Relaxed point defects in Hf2NiGa8 (P4/mmm)

Each is one defect in a periodic cell, named by the atoms that it adds and removes. Nearby atoms may have rearranged, and its site needn't be the most stable one. Unless it was free, the lattice is the bulk crystal's, which may come from another functional.

One interstitial H atom (Ga16HHf4Ni2), relaxed in r2SCAN with the lattice free:
23
Lattice="-4.0893 -4.0893 0 -8.1786 0 0 20.4466 0 -10.7195" pbc="T T T"
H 10.25 -2.069 -9.723
Ga 10.25 -4.011 -9.414
Ga 8.308 -2.069 -9.414
Ga 12.192 -2.069 -9.414
Ga 10.25 -0.127 -9.414
Ga 6.161 -2.069 -7.407
Hf 8.206 -0.024 -7.392
Hf 12.295 -0.024 -7.392
Ga 10.25 -2.069 -7.227
Ga -2.018 -4.079 -5.346
Ga -0.008 -2.069 -5.346
Ga 4.151 -2.069 -5.346
Ga 6.161 -0.059 -5.346
Ga 2.072 -2.069 -3.298
Hf 0.027 -0.024 -3.349
Hf 4.116 -0.024 -3.349
Ga -2.018 -2.069 -3.24
Ga -6.107 -4.08 -1.314
Ga -4.095 -2.069 -1.314
Ga 0.06 -2.069 -1.314
Ga 2.072 -0.057 -1.314
Ni -8.152 -0.024 -0.008
Ni -4.062 -0.024 -0.008
